Relaxed point defects in MgBa3Ru2O9 (P63/mmc)

Each is one defect in a periodic cell, named by the atoms that it adds and removes. Nearby atoms may have rearranged, and its site needn't be the most stable one. Unless it was free, the lattice is the bulk crystal's, which may come from another functional.

One O vacancy (Ba18Mg6O53Ru12), relaxed in r2SCAN:
89
Lattice="-8.6603 -5 0 8.6603 -5 0 0 0 14.1664" pbc="T T T"
Mg -2.888 -5.013 0.018
Mg 0.002 -0.013 0.018
O 2.887 -6.726 1.129
O -2.866 -6.735 1.162
O -1.388 -4.16 1.187
O 7.162 -4.16 1.187
O 1.404 -4.136 1.178
O 4.37 -4.136 1.178
O -0.021 -1.735 1.162
Ba 2.887 -1.707 1.213
Ba 0.035 -6.681 1.282
Ba 5.739 -6.681 1.282
O -7.175 -4.256 1.31
O -4.372 -4.256 1.31
Ru 0.005 -3.33 2.174
Ru 5.768 -3.33 2.174
Ru -5.774 -3.363 2.253
O -1.586 -7.586 3.542
O -4.191 -7.54 3.542
O 1.564 -7.55 3.542
O 4.209 -7.55 3.542
Ba -2.799 -5.012 3.542
Ba 2.887 -5.006 3.542
Ba 8.572 -5.012 3.542
O 0.022 -4.83 3.542
O 5.752 -4.83 3.542
O -1.301 -2.586 3.542
O 1.304 -2.54 3.542
Ru -5.774 -3.363 4.83
Ru 0.005 -3.33 4.909
Ru 5.768 -3.33 4.909
Ba 0.035 -6.681 5.801
Ba 5.739 -6.681 5.801
O -7.175 -4.256 5.773
O -4.372 -4.256 5.773
O -2.866 -6.735 5.921
O -1.388 -4.16 5.896
O 7.162 -4.16 5.896
O 1.404 -4.136 5.905
O 4.37 -4.136 5.905
O -0.021 -1.735 5.921
Ba 2.887 -1.707 5.87
O 2.887 -6.725 5.954
Mg -2.888 -5.013 7.065
Mg 2.887 -5.011 7.085
Mg 0.002 -0.013 7.065
O 0.026 -8.285 8.231
O -2.913 -3.285 8.231
Ba 2.887 -8.33 8.332
O -7.17 -5.859 8.26
O -4.377 -5.859 8.26
O -1.401 -5.866 8.268
O 1.397 -5.847 8.277
O 4.377 -5.847 8.277
O 2.887 -3.282 8.261
O -1.485 -0.866 8.268
Ba -0.01 -3.344 8.366
Ba 5.783 -3.344 8.366
Ru 0.002 -6.676 9.257
Ru -2.889 -1.676 9.257
Ru 2.887 -1.668 9.263
O -1.293 -7.442 10.625
O 1.302 -7.427 10.625
O -5.774 -5.169 10.625
O -0.009 -5.18 10.625
O 5.783 -5.18 10.625
Ba -2.892 -5.006 10.625
Ba 2.887 -5.008 10.625
O -4.189 -2.427 10.625
O -1.593 -2.442 10.625
O 1.585 -2.421 10.625
O 4.189 -2.421 10.625
Ba 0.005 -0.006 10.625
Ru 0.002 -6.676 11.993
Ru -2.889 -1.676 11.993
Ru 2.887 -1.668 11.987
Ba 2.887 -8.33 12.917
Ba -0.01 -3.344 12.884
Ba 5.783 -3.344 12.884
O 0.026 -8.285 13.019
O -7.17 -5.859 12.99
O -4.377 -5.859 12.99
O -1.401 -5.866 12.982
O 1.397 -5.847 12.973
O 4.377 -5.847 12.973
O -2.913 -3.285 13.019
O 2.887 -3.282 12.989
O -1.485 -0.866 12.982
Mg 2.887 -5.011 14.165
